Relaxed point defects in Sc6SeO12 (R-3)

Each is one defect in a periodic cell, named by the atoms that it adds and removes. Nearby atoms may have rearranged, and its site needn't be the most stable one. Unless it was free, the lattice is the bulk crystal's, which may come from another functional.

Se in place of one O atom (O71Sc36Se7, charge +2), loosely relaxed in r2SCAN:
114
Lattice="0 -10.4975 -2.9041 -9.0911 -5.2488 2.9041 -9.0911 0 -8.7122" pbc="T T T"
O -10.587 -10.189 -10.666
O -12.515 -11.627 -9.315
O -8.335 -6.984 -9.269
Sc -10.43 -6.921 -8.995
Sc -14.426 -11.086 -8.933
Sc -9.868 -3.233 -8.914
Se -13.628 -7.885 -8.713
Sc -11.246 -10.225 -8.573
Sc -7.706 -8.81 -8.597
O -9.817 -8.788 -8.278
O -10.237 -12.031 -8.132
O -16.268 -10.721 -8.1
O -7.185 -10.686 -8.144
O -11.743 -2.874 -8.135
O -13.178 -9.348 -7.755
O -17.138 -14.612 -7.737
O -6.059 -7.57 -7.735
O -15.11 -7.543 -7.721
O -12.553 -6.8 -7.711
O -8.627 -1.447 -7.733
O -14.679 -14.234 -6.802
O -12.134 -13.443 -6.776
O -14.094 -11.661 -6.772
O -10.118 -6.344 -6.83
O -7.585 -5.57 -6.776
O -9.535 -3.779 -6.777
O -11.043 -10.267 -6.46
O -8.315 -12.201 -6.382
O -12.877 -4.392 -6.369
O -6.429 -2.369 -6.372
O -17.04 -8.973 -6.35
O -8.018 -8.969 -6.283
Sc -10.084 -8.434 -6.339
Sc -6.77 -10.904 -6.133
Sc -10.416 -12.152 -5.994
Sc -16.043 -10.803 -6.001
Sc -14.972 -4.31 -6.003
Sc -5.912 -4.285 -6.01
Sc -11.5 -2.957 -6.014
Se -13.635 -13.119 -5.808
Se -9.079 -5.233 -5.806
Sc -12.875 -9.92 -5.581
Sc -3.727 -9.889 -5.632
Sc -15.764 -7.545 -5.593
Sc -6.64 -7.479 -5.596
Sc -12.283 -6.191 -5.614
Sc -8.321 -2.004 -5.601
O -5.624 -9.308 -5.328
O -14.772 -9.38 -5.221
O -11.694 -8.118 -5.163
O -14.369 -6.126 -5.24
O -5.304 -6.086 -5.212
O -13.17 -14.586 -4.861
O -12.638 -12.002 -4.814
O -8.612 -6.659 -4.814
O -10.584 -4.924 -4.846
O -8.052 -4.094 -4.826
Se -8.666 -9.334 -4.424
O -7.465 -10.659 -4.18
O -5.568 -3.731 -3.869
O -4.937 -1.183 -3.928
O -10.243 -11.753 -3.741
O -12.895 -9.66 -3.473
O -3.762 -9.656 -3.498
O -3.401 -6.382 -3.458
O -12.511 -6.294 -3.488
O -6.351 -7.599 -3.421
Sc -5.757 -9.505 -3.163
Sc -14.437 -5.831 -3.161
Sc -9.891 -13.803 -3.143
Sc -2.392 -8.217 -3.116
Sc -11.746 -8.08 -3.055
Sc -5.292 -5.835 -3.079
Se -4.533 -2.629 -2.887
Sc -6.585 -12.88 -2.656
Sc -12.341 -11.51 -2.691
Sc -3.2 -11.474 -2.711
Sc -11.206 -4.888 -2.743
Sc -7.733 -3.528 -2.693
Sc -8.203 -7.152 -2.619
Sc -2.183 -4.919 -2.614
Se -9.264 -10.597 -2.545
O -5.331 -11.342 -2.357
O -10.206 -6.947 -2.403
O -1.112 -6.758 -2.361
O -9.811 -3.496 -2.367
O -11.746 -13.408 -2.314
O -7.163 -5.428 -2.289
O -8.573 -11.992 -1.862
O -4.11 -4.081 -1.895
O -6.029 -2.246 -1.94
O -3.515 -1.504 -1.924
O -10.729 -10.163 -1.816
O -8.155 -9.405 -1.715
O -9.538 -14.308 -0.99
O -5.571 -8.982 -0.996
O -3.05 -8.202 -0.998
O -1.013 -1.14 -1
O -12.154 -8.219 -0.948
O -4.971 -6.391 -0.933
O -10.968 -5.071 -0.664
O -6.414 -12.894 -0.566
O -1.894 -5.029 -0.561
O -7.929 -3.691 -0.564
O -8.339 -6.965 -0.544
Sc -10.412 -6.969 -0.231
Sc -6.941 -5.566 -0.178
Sc -3.74 -4.666 0.248
Sc -8.26 -12.502 0.273
Sc -7.739 -8.805 0.26
O -9.854 -8.759 0.593
O -5.661 -4.157 0.598
O -7.582 -5.576 1.936
Se -9.09 -5.259 2.886

Se in place of one O atom (O71Sc36Se7, charge +4), loosely relaxed in r2SCAN:
114
Lattice="0 -10.4975 -2.9041 -9.0911 -5.2488 2.9041 -9.0911 0 -8.7122" pbc="T T T"
O -10.517 -10.175 -10.625
O -12.455 -11.608 -9.292
O -8.325 -6.958 -9.325
Sc -10.405 -6.942 -8.965
Sc -14.378 -11.072 -8.939
Sc -9.86 -3.29 -8.941
Sc -7.707 -8.81 -8.699
Se -13.59 -7.878 -8.715
Sc -11.2 -10.201 -8.514
O -10.199 -12.04 -8.143
O -7.183 -10.633 -8.068
O -9.746 -8.77 -8.15
O -11.721 -2.904 -8.134
O -17.107 -14.585 -7.786
O -13.187 -9.355 -7.757
O -6.125 -7.596 -7.78
O -15.115 -7.541 -7.785
O -12.555 -6.806 -7.699
O -8.566 -1.428 -7.703
O -14.683 -14.225 -6.832
O -12.141 -13.414 -6.772
O -14.124 -11.655 -6.792
O -10.143 -6.361 -6.824
O -7.614 -5.583 -6.808
O -9.539 -3.79 -6.821
O -10.988 -10.297 -6.364
O -17.027 -8.928 -6.441
O -12.867 -4.401 -6.369
O -6.407 -2.352 -6.353
O -8.286 -12.177 -6.324
Sc -9.981 -8.433 -6.181
Sc -10.379 -12.229 -6.097
Sc -16.06 -10.746 -6.071
Sc -6.787 -10.815 -6.033
Sc -14.954 -4.287 -6.014
Sc -5.977 -4.279 -6.003
Sc -11.491 -2.972 -6.024
O -8.065 -9.082 -5.933
Se -13.662 -13.115 -5.829
Sc -6.749 -7.434 -5.779
Se -18.147 -5.286 -5.819
Se -9.119 -5.213 -5.827
Sc -3.711 -9.884 -5.669
Sc -12.88 -9.94 -5.558
Sc -15.752 -7.526 -5.61
Sc -12.296 -6.214 -5.619
Sc -8.271 -1.956 -5.583
O -5.539 -9.21 -5.337
O -14.379 -6.112 -5.255
O -14.79 -9.375 -5.221
O -11.676 -8.159 -5.11
O -5.485 -6.106 -5.023
O -13.2 -14.585 -4.892
O -10.618 -4.885 -4.874
O -8.06 -4.083 -4.851
O -12.772 -12.005 -4.769
O -8.683 -6.629 -4.827
O -10.273 -11.975 -3.931
O -7.256 -10.561 -3.896
O -5.588 -3.669 -3.854
O -4.925 -1.132 -3.894
Se -8.217 -9.132 -3.795
O -6.918 -7.938 -3.677
O -3.608 -9.706 -3.549
O -12.556 -6.308 -3.515
O -12.98 -9.728 -3.424
O -3.478 -6.497 -3.402
Sc -9.857 -14.001 -3.165
Sc -5.491 -9.496 -3.121
Sc -2.296 -8.244 -3.133
Sc -14.452 -5.807 -3.15
Sc -11.833 -8.1 -3.045
Sc -5.195 -5.619 -2.975
Se -4.524 -2.579 -2.885
Se -9.552 -10.959 -2.796
Sc -11.271 -4.886 -2.78
Sc -6.543 -12.838 -2.675
Sc -3.086 -11.496 -2.681
Sc -7.688 -3.495 -2.702
Sc -12.603 -11.626 -2.637
Sc -2.151 -4.987 -2.646
Sc -8.403 -6.826 -2.518
O -5.215 -11.323 -2.36
O -10.34 -6.894 -2.387
O -1.097 -6.769 -2.384
O -9.752 -3.618 -2.43
O -11.675 -13.395 -2.336
O -7.056 -5.419 -2.276
O -8.242 -8.981 -1.988
O -8.672 -12.09 -1.908
O -10.883 -10.422 -1.917
O -4.1 -4.073 -1.908
O -5.992 -2.193 -1.915
O -3.454 -1.518 -1.933
O -5.509 -8.933 -1.077
O -9.529 -14.398 -1.032
O -12.173 -8.249 -0.958
O -2.994 -8.219 -0.973
O -4.925 -6.372 -0.934
O -1.009 -1.197 -0.949
O -10.999 -5.101 -0.691
O -6.394 -12.851 -0.598
O -1.883 -5.055 -0.595
O -7.874 -3.671 -0.593
O -8.434 -6.807 -0.481
Sc -10.507 -6.995 -0.179
Sc -6.885 -5.561 -0.125
Sc -8.239 -12.456 0.227
Sc -7.764 -8.743 0.162
Sc -3.717 -4.672 0.256
O -7.193 -10.651 0.486
O -9.846 -8.81 0.503
O -5.631 -4.125 0.592
O -7.551 -5.603 1.943

Se in place of one O atom (O71Sc36Se7, charge +6), loosely relaxed in r2SCAN:
114
Lattice="0 -10.4975 -2.9041 -9.0911 -5.2488 2.9041 -9.0911 0 -8.7122" pbc="T T T"
O -10.561 -10.128 -10.622
O -12.531 -11.597 -9.271
O -8.453 -7.159 -9.155
Sc -9.895 -3.176 -8.967
Sc -14.516 -11.175 -8.923
Sc -10.519 -6.775 -8.936
Sc -7.375 -8.762 -8.755
Sc -11.476 -10.103 -8.737
O -10.141 -11.945 -8.151
O -16.368 -10.782 -8.086
O -7.316 -10.824 -8.139
O -11.753 -2.82 -8.127
O -8.659 -1.498 -7.819
O -17.112 -14.66 -7.75
O -13.16 -9.297 -7.699
O -15.135 -7.535 -7.743
O -5.997 -7.544 -7.735
O -12.607 -6.717 -7.738
Se -9.081 -10.41 -7.492
O -14.619 -14.289 -6.778
O -12.131 -13.39 -6.826
O -14.135 -11.694 -6.806
O -10.106 -6.425 -6.791
O -7.609 -5.564 -6.764
O -9.577 -3.809 -6.814
O -10.7 -10.029 -6.578
O -8.167 -9.026 -6.595
O -17.064 -8.99 -6.362
O -12.901 -4.351 -6.375
O -6.432 -2.425 -6.43
O -8.657 -11.594 -6.286
Sc -15.007 -4.321 -6.06
Sc -16.132 -10.816 -6.002
Sc -5.84 -4.329 -6.021
Sc -11.55 -2.959 -6.041
Sc -8.338 -2.287 -5.946
Se -13.595 -13.092 -5.827
Sc -10.656 -12.192 -5.837
Sc -6.734 -10.944 -5.805
Se -9.1 -5.251 -5.812
Sc -15.75 -7.552 -5.687
Sc -12.913 -9.804 -5.601
Sc -3.714 -9.79 -5.614
Sc -9.857 -8.216 -5.636
Sc -6.639 -7.51 -5.602
Sc -12.343 -6.17 -5.606
O -14.79 -9.43 -5.265
O -5.721 -9.365 -5.3
O -5.283 -6.15 -5.261
O -11.766 -8.097 -5.203
O -14.391 -6.128 -5.241
O -12.571 -11.892 -4.895
O -10.583 -4.939 -4.859
O -13.096 -14.484 -4.829
O -8.603 -6.688 -4.814
O -8.101 -4.078 -4.829
O -10.171 -11.555 -3.861
O -5.582 -3.766 -3.894
O -5.028 -1.198 -3.934
O -7.586 -10.83 -3.845
O -9.503 -8.988 -3.799
O -12.897 -9.605 -3.481
O -3.811 -9.582 -3.485
O -6.448 -7.649 -3.503
O -12.492 -6.321 -3.465
O -3.394 -6.315 -3.491
Sc -9.848 -13.711 -3.102
Sc -5.874 -9.528 -3.054
Sc -2.424 -8.154 -3.128
Sc -14.388 -5.957 -3.142
Sc -5.319 -5.897 -3.124
Sc -11.539 -8.18 -3.027
Se -9.077 -10.497 -2.85
Se -4.536 -2.639 -2.929
Sc -3.255 -11.446 -2.777
Sc -6.695 -12.811 -2.687
Sc -12.251 -11.402 -2.676
Sc -11.17 -4.917 -2.709
Sc -2.14 -4.879 -2.707
Sc -7.712 -3.659 -2.692
Sc -8.296 -7.287 -2.645
O -9.789 -3.38 -2.418
O -11.723 -13.314 -2.336
O -5.306 -11.39 -2.343
O -10.224 -6.745 -2.346
O -1.163 -6.727 -2.298
O -7.201 -5.482 -2.343
O -6.11 -2.279 -1.991
O -3.576 -1.458 -1.958
O -8.668 -11.979 -1.933
O -10.564 -10.13 -1.904
O -8.026 -9.41 -1.883
O -4.111 -4.045 -1.916
O -9.537 -14.251 -0.961
O -5.533 -9.022 -0.956
O -12.145 -8.2 -0.973
O -4.99 -6.44 -1
O -1.086 -1.059 -0.999
O -2.978 -8.216 -0.91
O -6.486 -12.911 -0.573
O -8.335 -7.018 -0.578
O -10.949 -4.963 -0.609
O -1.912 -4.966 -0.574
O -7.953 -3.736 -0.612
Sc -10.413 -6.882 -0.228
Sc -6.969 -5.581 -0.216
Se -4.568 -7.848 0.017
Sc -8.375 -12.533 0.191
Sc -7.789 -8.842 0.23
Sc -3.792 -4.578 0.208
O -9.859 -8.698 0.583
O -5.711 -4.152 0.573
O -7.628 -5.586 1.896
Se -9.104 -5.235 2.858

Se in place of one O atom (O71Sc36Se7, charge +8), loosely relaxed in r2SCAN:
114
Lattice="0 -10.4975 -2.9041 -9.0911 -5.2488 2.9041 -9.0911 0 -8.7122" pbc="T T T"
O -10.617 -10.096 -10.754
O -12.493 -11.569 -9.262
Sc -9.878 -3.181 -8.958
Sc -14.485 -11.179 -8.916
Sc -7.446 -8.749 -8.92
Sc -11.451 -9.976 -8.842
Sc -10.733 -6.839 -8.817
O -10.013 -11.519 -8.335
O -7.534 -10.653 -8.279
O -9.556 -8.913 -8.294
O -11.74 -2.8 -8.144
O -16.426 -10.911 -7.934
O -17.138 -14.502 -7.839
O -6.149 -7.486 -7.845
O -12.635 -6.685 -7.756
O -8.652 -1.429 -7.82
O -13.109 -9.247 -7.696
O -15.15 -7.522 -7.709
Se -9.075 -10.4 -7.333
O -10.013 -6.387 -6.861
O -14.645 -14.218 -6.844
O -12.119 -13.349 -6.83
O -14.061 -11.6 -6.789
O -7.592 -5.498 -6.823
O -9.581 -3.725 -6.78
O -8.56 -11.855 -6.428
O -10.572 -10.16 -6.399
O -12.885 -4.322 -6.391
O -6.432 -2.329 -6.375
O -8.125 -9.305 -6.321
O -17.024 -8.943 -6.339
Sc -14.992 -4.284 -6.102
Sc -11.577 -2.933 -6.066
Sc -5.792 -4.256 -5.983
Se -13.614 -13.056 -5.852
Sc -15.958 -10.644 -5.926
Sc -8.323 -2.221 -5.913
Se -9.072 -5.207 -5.829
Sc -10.65 -12.226 -5.739
Sc -6.73 -10.957 -5.728
Sc -9.815 -8.175 -5.689
Sc -15.763 -7.445 -5.675
Sc -12.85 -9.786 -5.604
Sc -3.719 -9.778 -5.624
Sc -6.583 -7.495 -5.588
Sc -12.359 -6.155 -5.609
O -5.707 -9.352 -5.298
O -14.709 -9.29 -5.254
O -11.712 -8.075 -5.254
O -5.26 -6.114 -5.256
O -14.382 -6.06 -5.226
O -13.198 -14.491 -4.878
O -12.602 -11.92 -4.852
O -8.553 -6.676 -4.872
O -10.565 -4.964 -4.879
O -8.076 -4.065 -4.848
O -10.172 -11.541 -3.866
O -5.55 -3.76 -3.896
O -5.058 -1.184 -3.942
O -7.583 -10.829 -3.847
O -9.497 -8.959 -3.797
O -12.858 -9.597 -3.495
O -3.812 -9.562 -3.495
O -6.419 -7.637 -3.501
O -12.489 -6.331 -3.475
O -3.327 -6.327 -3.451
Sc -9.851 -13.754 -3.13
Sc -2.402 -8.177 -3.126
Sc -14.339 -5.87 -3.119
Sc -5.288 -5.888 -3.105
Sc -5.859 -9.514 -3.042
Sc -11.505 -8.18 -3.038
Se -9.078 -10.463 -2.877
Se -4.511 -2.63 -2.944
Sc -6.654 -12.803 -2.754
Sc -3.253 -11.433 -2.805
Sc -12.233 -11.399 -2.655
Sc -8.268 -7.277 -2.651
Sc -11.149 -4.947 -2.724
Sc -2.105 -4.893 -2.661
Sc -7.704 -3.646 -2.713
O -5.281 -11.369 -2.35
O -10.197 -6.739 -2.365
O -7.191 -5.475 -2.364
O -9.791 -3.426 -2.415
O -11.714 -13.313 -2.348
O -1.02 -6.87 -2.07
O -8.676 -11.989 -2.014
O -6.071 -2.302 -1.983
O -3.57 -1.444 -1.979
O -10.537 -10.141 -1.889
O -8.01 -9.44 -1.877
O -4.067 -4.04 -1.932
O -9.54 -14.263 -1.047
O -12.122 -8.183 -0.99
O -3.106 -8.168 -0.981
O -5.063 -6.456 -1.002
O -1.046 -1.08 -1.045
O -5.609 -9.055 -0.888
O -6.447 -12.875 -0.636
O -8.314 -7.049 -0.581
O -10.976 -4.983 -0.636
O -1.907 -4.988 -0.552
O -7.943 -3.725 -0.634
Sc -10.401 -6.897 -0.241
Sc -6.981 -5.569 -0.238
Sc -8.38 -12.514 -0.09
Se -4.628 -7.839 0.023
Sc -7.777 -8.866 0.241
Sc -3.786 -4.524 0.181
O -5.705 -4.144 0.545
O -9.833 -8.721 0.595
O -7.613 -5.553 1.901
Se -9.125 -5.227 2.804

Se in place of one O atom (O71Sc36Se7, charge -2), loosely relaxed in r2SCAN:
114
Lattice="0 -10.4975 -2.9041 -9.0911 -5.2488 2.9041 -9.0911 0 -8.7122" pbc="T T T"
O -10.598 -10.225 -10.658
O -12.491 -11.644 -9.27
O -8.325 -6.965 -9.259
Sc -10.452 -6.928 -9.003
Sc -9.87 -3.244 -8.95
Sc -14.402 -11.109 -8.905
Sc -7.682 -8.803 -8.58
Sc -11.211 -10.255 -8.529
O -9.843 -8.797 -8.348
O -11.738 -2.869 -8.154
O -10.226 -12.062 -8.121
O -16.253 -10.728 -8.083
O -7.19 -10.722 -8.136
O -17.165 -14.599 -7.767
O -13.129 -9.32 -7.754
O -12.612 -6.739 -7.766
O -15.106 -7.556 -7.716
O -6.012 -7.524 -7.743
O -8.594 -1.421 -7.735
O -10.222 -6.373 -6.951
O -14.679 -14.226 -6.795
O -12.172 -13.397 -6.767
O -14.087 -11.633 -6.777
O -7.453 -5.56 -6.807
O -9.547 -3.692 -6.832
O -7.949 -8.874 -6.585
O -10.979 -10.264 -6.436
Sc -9.979 -8.358 -6.374
O -12.932 -4.359 -6.437
O -6.401 -2.358 -6.411
O -8.384 -12.149 -6.304
O -17.03 -8.967 -6.348
Sc -10.45 -12.179 -5.974
Sc -16.002 -10.805 -5.964
Sc -7.025 -10.728 -6.011
Sc -14.977 -4.295 -6.04
Sc -5.895 -4.283 -6.007
Sc -11.496 -3.002 -5.999
Se -9.102 -5.154 -5.875
Se -13.635 -13.091 -5.798
Sc -12.822 -9.851 -5.591
Sc -3.814 -9.898 -5.591
Sc -15.743 -7.531 -5.598
Sc -6.72 -7.509 -5.575
Sc -12.293 -6.146 -5.613
Sc -8.278 -1.991 -5.565
O -11.762 -8.067 -5.288
O -5.748 -9.359 -5.218
O -14.728 -9.343 -5.249
O -14.384 -6.081 -5.23
O -5.286 -6.115 -5.227
O -13.19 -14.567 -4.837
O -12.606 -11.972 -4.815
O -8.665 -7.039 -4.786
O -10.855 -4.813 -4.845
O -7.885 -3.888 -4.79
Se -9.145 -8.897 -4.098
O -5.453 -3.76 -3.92
O -10.164 -11.847 -3.82
O -7.391 -11.097 -3.783
O -5.022 -1.151 -3.846
O -3.822 -9.661 -3.486
O -12.829 -9.63 -3.478
O -12.53 -6.369 -3.453
O -3.398 -6.389 -3.457
O -6.347 -7.616 -3.393
Sc -9.914 -13.847 -3.14
Sc -5.953 -9.596 -3.082
Sc -2.437 -8.233 -3.131
Sc -11.563 -8.111 -3.114
Sc -5.288 -5.854 -3.112
Sc -14.435 -5.847 -3.113
Se -4.516 -2.634 -2.908
Sc -11.249 -4.913 -2.751
Sc -6.634 -12.802 -2.702
Sc -12.276 -11.469 -2.686
Sc -3.208 -11.465 -2.683
Se -9.049 -10.747 -2.738
Sc -2.111 -4.944 -2.715
Sc -7.733 -3.504 -2.72
Sc -8.188 -7.18 -2.544
O -1.114 -6.806 -2.368
O -9.823 -3.552 -2.385
O -11.789 -13.397 -2.32
O -5.243 -11.384 -2.279
O -10.196 -6.73 -2.325
O -7.154 -5.406 -2.318
O -4.009 -4.095 -1.946
O -5.975 -2.408 -1.92
O -3.504 -1.508 -1.914
O -8.611 -12.128 -1.811
O -10.598 -10.306 -1.839
O -7.925 -9.484 -1.751
O -9.609 -14.369 -1.008
O -5.557 -9.003 -0.956
O -12.101 -8.154 -0.989
O -3.074 -8.171 -1.028
O -5.028 -6.407 -0.973
O -0.995 -1.175 -0.995
O -6.407 -12.887 -0.552
O -11.045 -5.047 -0.587
O -1.876 -5.019 -0.613
O -7.958 -3.722 -0.553
O -8.323 -6.962 -0.504
Sc -10.432 -6.932 -0.219
Sc -6.945 -5.524 -0.2
Se -4.538 -7.869 -0.011
Sc -7.711 -8.824 0.233
Sc -3.744 -4.636 0.186
Sc -8.253 -12.487 0.285
O -9.818 -8.759 0.548
O -5.665 -4.14 0.553
O -7.583 -5.558 1.913
Se -9.093 -5.264 2.885

Se in place of one O atom (O71Sc36Se7, charge -4), loosely relaxed in r2SCAN:
114
Lattice="0 -10.4975 -2.9041 -9.0911 -5.2488 2.9041 -9.0911 0 -8.7122" pbc="T T T"
O -12.552 -11.739 -9.195
O -8.372 -6.895 -9.209
Sc -10.462 -6.916 -9.001
Sc -14.408 -11.077 -8.914
Sc -9.821 -3.203 -8.901
Sc -11.246 -10.29 -8.596
Sc -7.676 -8.758 -8.643
O -9.868 -8.816 -8.389
O -10.206 -12.07 -8.162
O -7.207 -10.694 -8.171
O -16.225 -10.726 -8.071
O -11.734 -2.851 -8.144
O -16.892 -14.335 -7.764
O -13.126 -9.305 -7.777
O -15.13 -7.574 -7.7
O -6.006 -7.535 -7.75
O -12.686 -6.699 -7.716
O -8.495 -1.814 -7.688
O -10.238 -6.414 -6.916
O -14.565 -14.217 -6.78
O -14.063 -11.616 -6.752
O -7.473 -5.595 -6.789
O -9.672 -3.861 -6.833
O -12.122 -13.376 -6.741
O -7.986 -8.856 -6.597
O -11 -10.284 -6.436
O -17.015 -9.03 -6.386
Sc -10.011 -8.418 -6.401
O -12.949 -4.353 -6.416
O -8.386 -12.138 -6.295
O -6.279 -2.361 -6.327
Sc -10.427 -12.178 -5.993
Sc -16.001 -10.804 -5.951
Sc -7.07 -10.686 -6.035
Sc -5.927 -4.306 -5.983
Sc -15.051 -4.248 -6.002
Sc -11.516 -3.014 -5.984
Se -9.181 -5.22 -5.863
Se -13.604 -13.082 -5.786
Sc -12.835 -9.873 -5.589
Sc -3.833 -9.894 -5.601
Sc -6.742 -7.491 -5.602
Sc -12.359 -6.158 -5.602
Sc -8.243 -2.001 -5.638
Sc -15.769 -7.553 -5.55
O -5.781 -9.328 -5.268
O -11.79 -8.082 -5.288
O -14.736 -9.36 -5.213
O -14.425 -6.055 -5.208
O -5.289 -6.126 -5.215
O -13.149 -14.556 -4.814
O -12.607 -11.966 -4.789
O -8.681 -7.077 -4.766
O -10.872 -4.871 -4.83
O -7.893 -3.875 -4.819
Se -9.156 -8.885 -4.113
O -5.457 -3.776 -3.903
O -10.171 -11.848 -3.821
O -7.387 -11.088 -3.806
O -5.05 -1.143 -3.837
O -3.916 -9.64 -3.556
O -12.831 -9.644 -3.467
O -6.37 -7.607 -3.399
O -12.535 -6.379 -3.44
O -3.418 -6.394 -3.439
Sc -9.93 -13.84 -3.139
Sc -5.986 -9.583 -3.114
Sc -2.455 -8.307 -3.089
Sc -11.573 -8.123 -3.124
Sc -5.303 -5.857 -3.093
Sc -14.428 -5.831 -3.091
Se -4.523 -2.633 -2.903
Sc -7.735 -3.501 -2.753
Sc -6.636 -12.778 -2.711
Sc -3.246 -11.44 -2.671
Se -9.066 -10.742 -2.739
Sc -2.11 -4.973 -2.683
Sc -11.237 -4.93 -2.734
Sc -12.283 -11.474 -2.648
Sc -8.192 -7.192 -2.52
O -1.123 -6.829 -2.362
O -9.818 -3.564 -2.401
O -11.811 -13.399 -2.327
O -5.261 -11.331 -2.283
O -10.201 -6.753 -2.325
O -7.188 -5.404 -2.332
O -1.936 -10.1 -1.919
O -4.004 -4.088 -1.942
O -5.977 -2.43 -1.917
O -3.516 -1.508 -1.927
O -8.61 -12.113 -1.816
O -10.609 -10.313 -1.823
O -7.931 -9.472 -1.745
O -9.667 -14.357 -1.067
O -5.564 -8.97 -0.965
O -12.12 -8.147 -1.006
O -3.138 -8.001 -1.022
O -1.027 -1.212 -1.028
O -5.098 -6.364 -0.949
O -6.375 -12.821 -0.608
O -11.043 -5.059 -0.584
O -1.89 -5.018 -0.593
O -7.968 -3.699 -0.562
O -8.334 -6.953 -0.489
Sc -10.451 -6.956 -0.202
Sc -6.963 -5.489 -0.188
Se -4.571 -7.829 0.001
Sc -7.714 -8.827 0.238
Sc -3.749 -4.6 0.213
Sc -8.229 -12.463 0.296
O -9.82 -8.776 0.55
O -5.673 -4.106 0.551
O -7.569 -5.544 1.879
Se -9.109 -5.259 2.804

Se in place of one O atom (O71Sc36Se7, charge +3, atomic moments summing to 0.8 μB), loosely relaxed in r2SCAN:
114
Lattice="0 -10.4975 -2.9041 -9.0911 -5.2488 2.9041 -9.0911 0 -8.7122" pbc="T T T"
O -10.577 -10.185 -10.656
O -12.499 -11.614 -9.306
O -8.332 -6.975 -9.285
Sc -10.428 -6.921 -8.998
Sc -14.414 -11.087 -8.93
Sc -9.869 -3.246 -8.924
Sc -7.697 -8.814 -8.669
Se -13.619 -7.883 -8.704
Sc -11.231 -10.211 -8.556
O -9.789 -8.772 -8.23
O -10.236 -12.027 -8.127
O -16.284 -10.706 -8.144
O -7.188 -10.663 -8.101
O -11.74 -2.875 -8.135
O -17.136 -14.606 -7.756
O -13.17 -9.349 -7.743
O -6.087 -7.593 -7.727
O -15.109 -7.541 -7.727
O -12.548 -6.802 -7.703
O -8.623 -1.441 -7.726
O -14.691 -14.231 -6.803
O -12.147 -13.436 -6.781
O -14.117 -11.66 -6.762
O -10.13 -6.329 -6.843
O -7.591 -5.577 -6.782
O -9.53 -3.773 -6.781
O -8.32 -12.21 -6.372
O -11.007 -10.258 -6.409
O -17.035 -8.957 -6.382
O -12.88 -4.385 -6.369
O -6.437 -2.354 -6.364
Sc -10.107 -8.387 -6.301
Sc -6.751 -10.958 -6.104
O -8.115 -9.098 -6.137
Sc -10.425 -12.176 -6.032
Sc -16.054 -10.781 -6.018
Sc -14.974 -4.301 -6.006
Sc -5.918 -4.268 -6.013
Sc -11.508 -2.95 -6.024
Se -13.645 -13.121 -5.806
Se -9.088 -5.227 -5.818
Sc -12.879 -9.917 -5.576
Sc -3.741 -9.888 -5.639
Sc -15.766 -7.532 -5.599
Sc -6.624 -7.45 -5.611
Sc -12.305 -6.179 -5.607
Sc -8.319 -1.999 -5.597
O -5.653 -9.302 -5.339
O -14.781 -9.371 -5.218
O -11.708 -8.108 -5.153
O -14.378 -6.114 -5.235
O -5.319 -6.075 -5.212
O -13.179 -14.586 -4.865
O -12.658 -12.003 -4.808
O -8.628 -6.702 -4.846
O -10.584 -4.926 -4.848
O -8.054 -4.115 -4.821
Se -8.463 -9.253 -4.365
O -7.433 -10.674 -4.113
O -5.563 -3.727 -3.873
O -4.923 -1.187 -3.923
O -10.225 -11.772 -3.773
O -12.902 -9.66 -3.47
O -3.754 -9.657 -3.515
O -3.408 -6.396 -3.462
O -12.522 -6.296 -3.485
O -6.335 -7.572 -3.41
Sc -9.892 -13.875 -3.141
Sc -5.724 -9.48 -3.132
Sc -2.384 -8.222 -3.122
Sc -11.745 -8.078 -3.05
Sc -14.441 -5.823 -3.15
Sc -5.283 -5.822 -3.061
Se -4.521 -2.64 -2.886
Sc -6.57 -12.871 -2.659
Sc -12.393 -11.521 -2.685
Sc -3.188 -11.472 -2.706
Sc -11.209 -4.901 -2.747
Sc -7.735 -3.529 -2.682
Se -9.333 -10.699 -2.621
Sc -8.199 -7.099 -2.601
Sc -2.18 -4.933 -2.622
O -10.208 -6.924 -2.412
O -1.116 -6.765 -2.366
O -9.815 -3.509 -2.363
O -11.737 -13.402 -2.332
O -5.314 -11.333 -2.349
O -7.144 -5.411 -2.267
O -10.75 -10.206 -1.852
O -8.178 -9.309 -1.883
O -4.105 -4.091 -1.898
O -6.022 -2.25 -1.942
O -3.505 -1.513 -1.928
O -8.595 -12.002 -1.849
O -9.549 -14.333 -1
O -5.564 -8.981 -0.992
O -3.039 -8.212 -0.987
O -1.018 -1.158 -0.993
O -12.144 -8.234 -0.95
O -4.957 -6.39 -0.925
O -10.986 -5.085 -0.661
O -6.412 -12.884 -0.57
O -1.891 -5.029 -0.571
O -7.925 -3.678 -0.557
O -8.344 -6.947 -0.538
Sc -10.422 -6.982 -0.228
Sc -6.928 -5.564 -0.16
Sc -7.741 -8.797 0.231
Sc -3.735 -4.667 0.248
Sc -8.261 -12.492 0.261
O -9.841 -8.78 0.564
O -5.655 -4.149 0.598
O -7.582 -5.584 1.938
Se -9.094 -5.271 2.883
